Relaxed surfaces of Cu2ZnSnS4 (I-42m)

Miller indices refer to the conventional cell with roughly a = 5.4 Å, c = 10.8 Å. A slab's termination, or an adsorbate's site, needn't be the most stable one. Unless it was free, the lattice is the bulk crystal's, which may come from another functional.

A (001) slab (6 Cu, 12 S, 3 Sn and 3 Zn atoms), relaxed in r2SCAN:
24
Lattice="5.405 0 0 0 5.405 0 0 0 30.5571" pbc="T T F"
Cu 0 2.702 8.176
S 3.95 1.186 8.376
S 1.455 4.219 8.376
Zn 0 0 9.83
Sn 2.702 2.702 9.843
S 1.308 1.316 11.297
S 4.097 4.089 11.297
Cu 2.702 0 12.56
Cu 0 2.702 12.569
S 4.012 1.391 13.837
S 1.393 4.014 13.837
Sn 0 0 15.279
Zn 2.702 2.702 15.279
S 1.393 1.391 16.72
S 4.012 4.014 16.72
Cu 2.702 0 17.997
Cu 0 2.702 17.988
S 4.097 1.316 19.26
S 1.308 4.089 19.26
Zn 0 0 20.727
Sn 2.702 2.702 20.714
S 1.455 1.186 22.181
S 3.95 4.219 22.181
Cu 0 2.702 22.381

A (001) slab (6 Cu, 12 S, 3 Sn and 3 Zn atoms), relaxed in r2SCAN with the first 8 atoms held:
24
Lattice="5.405 0 0 0 5.405 0 0 0 29.2859" pbc="T T F"
Cu 2.702 0 12.566
Cu 0 2.702 12.566
S 4.094 1.31 13.837
S 1.31 4.094 13.837
Zn 0 0 15.279
Sn 2.702 2.702 15.279
S 1.31 1.31 16.72
S 4.094 4.094 16.72
Cu 2.702 0 7.489
Cu 0 2.702 7.489
S 3.82 1.585 8.182
S 1.585 3.82 8.182
Sn 0 0 9.711
Zn 2.702 2.702 9.973
S 1.389 1.389 11.297
S 4.016 4.016 11.297
Cu 2.702 0 18.046
Cu 0 2.702 18.046
S 4.029 1.376 19.256
S 1.376 4.029 19.256
Sn 0 0 20.824
Zn 2.702 2.702 20.759
S 1.396 1.396 22.12
S 4.009 4.009 22.12

A (112) slab (8 Cu, 16 S, 4 Sn and 4 Zn atoms), relaxed in r2SCAN with the first 16 atoms held:
32
Lattice="6.6366 0 0 0 7.6438 0 0 0 24.4838" pbc="T T F"
S 1.056 1.853 10.265
S 4.547 3.822 10.316
S 1.056 5.79 10.265
S 4.481 0 10.41
Zn 2.235 0 11.095
Cu 5.553 1.911 11.095
Sn 2.235 3.822 11.095
Cu 5.553 5.733 11.095
S 2.346 0 13.44
S 5.492 1.969 13.389
S 5.492 5.675 13.389
S 2.28 3.822 13.534
Sn 0.034 0 14.219
Cu 3.352 1.911 14.219
Zn 0.034 3.822 14.219
Cu 3.352 5.733 14.219
S 0.133 0 7.203
S 3.284 1.959 7.152
S 3.284 5.685 7.152
S 0.07 3.822 7.3
Sn 4.463 0 7.914
Cu 1.094 1.945 7.894
Zn 4.5 3.822 7.866
Cu 1.094 5.698 7.894
S 3.336 1.963 16.551
S 0.028 3.822 16.56
S 3.336 5.681 16.551
S 0.042 0 16.711
Zn 4.366 0 16.759
Cu 1.145 1.932 16.753
Cu 1.145 5.711 16.753
Sn 4.498 3.822 17.919

A (110) slab (6 Cu, 12 S, 3 Sn and 3 Zn atoms), relaxed in r2SCAN with the first 8 atoms held:
24
Lattice="6.6366 0 0 -2.2348 6.2491 0 0 0 23.8924" pbc="T T F"
Zn 0 0 10.962
S -0.111 2.345 10.962
Sn 2.201 3.125 10.962
S 2.156 5.564 10.962
S -1.056 5.419 12.815
Cu 3.318 0 12.873
S 3.38 2.294 12.93
Cu -1.117 3.125 12.873
Sn -2.084 6.143 6.842
S -0.144 2.402 7.098
S 2.092 5.576 7.098
Zn 1.801 3.406 7.553
S 3.351 2.314 8.968
Cu -1.114 3.158 9.009
Cu 1.053 6.235 9.009
S -1.085 5.439 9.118
S 0.007 2.419 14.751
S 2.127 5.428 14.751
Sn -2.191 6.219 14.846
Zn 2.294 3.059 14.944
Cu 3.049 0.221 16.22
Cu 5.221 3.303 16.22
S 3.362 2.307 16.777
S -1.053 5.417 16.8

A (111) slab (12 Cu, 24 S, 6 Sn and 6 Zn atoms), relaxed in r2SCAN with the first 19 atoms held:
48
Lattice="7.6438 0 0 -3.8219 11.5048 0 0 0 24.67" pbc="T T F"
Zn 0 6.387 10.32
Sn 3.822 6.387 10.32
S 3.822 2.014 10.745
S 0 1.975 10.854
Cu 1.911 3.194 11.222
Cu 5.733 3.194 11.222
S -1.969 10.145 11.644
S 1.969 10.145 11.644
Zn 0 0 12.123
Sn 3.822 0 12.123
S 0 7.131 12.547
S 3.822 7.093 12.656
Cu -1.911 8.311 13.024
Cu 1.911 8.311 13.024
S 1.969 3.758 13.446
S 5.675 3.758 13.446
Sn 0 5.118 13.925
Zn 3.822 5.118 13.925
S 0 0.744 14.35
S 0 3.188 7.149
S 3.822 3.194 7.216
Cu 1.918 3.896 7.954
Cu 5.725 3.896 7.954
S -1.855 11.354 8.063
S 1.855 11.354 8.063
Zn 3.822 1.238 8.407
Sn 0 1.161 8.494
S 3.822 8.355 8.958
S 0 8.284 9.085
Cu -1.867 9.461 9.39
Cu 1.867 9.461 9.39
S 1.847 5.009 9.873
S 5.797 5.009 9.873
S 3.822 0.716 14.473
Cu 1.884 1.922 14.896
Cu 5.76 1.922 14.896
Zn 0 10.027 15.188
S -1.957 8.94 15.265
S 1.957 8.94 15.265
Cu -1.923 6.869 16.042
Cu 1.923 6.869 16.042
S 3.822 5.742 16.162
Sn 3.822 10.523 16.245
S 0 5.737 16.317
Zn 0 3.449 16.997
S 1.953 2.38 17.119
S 5.691 2.38 17.119
Sn 3.822 3.875 17.984
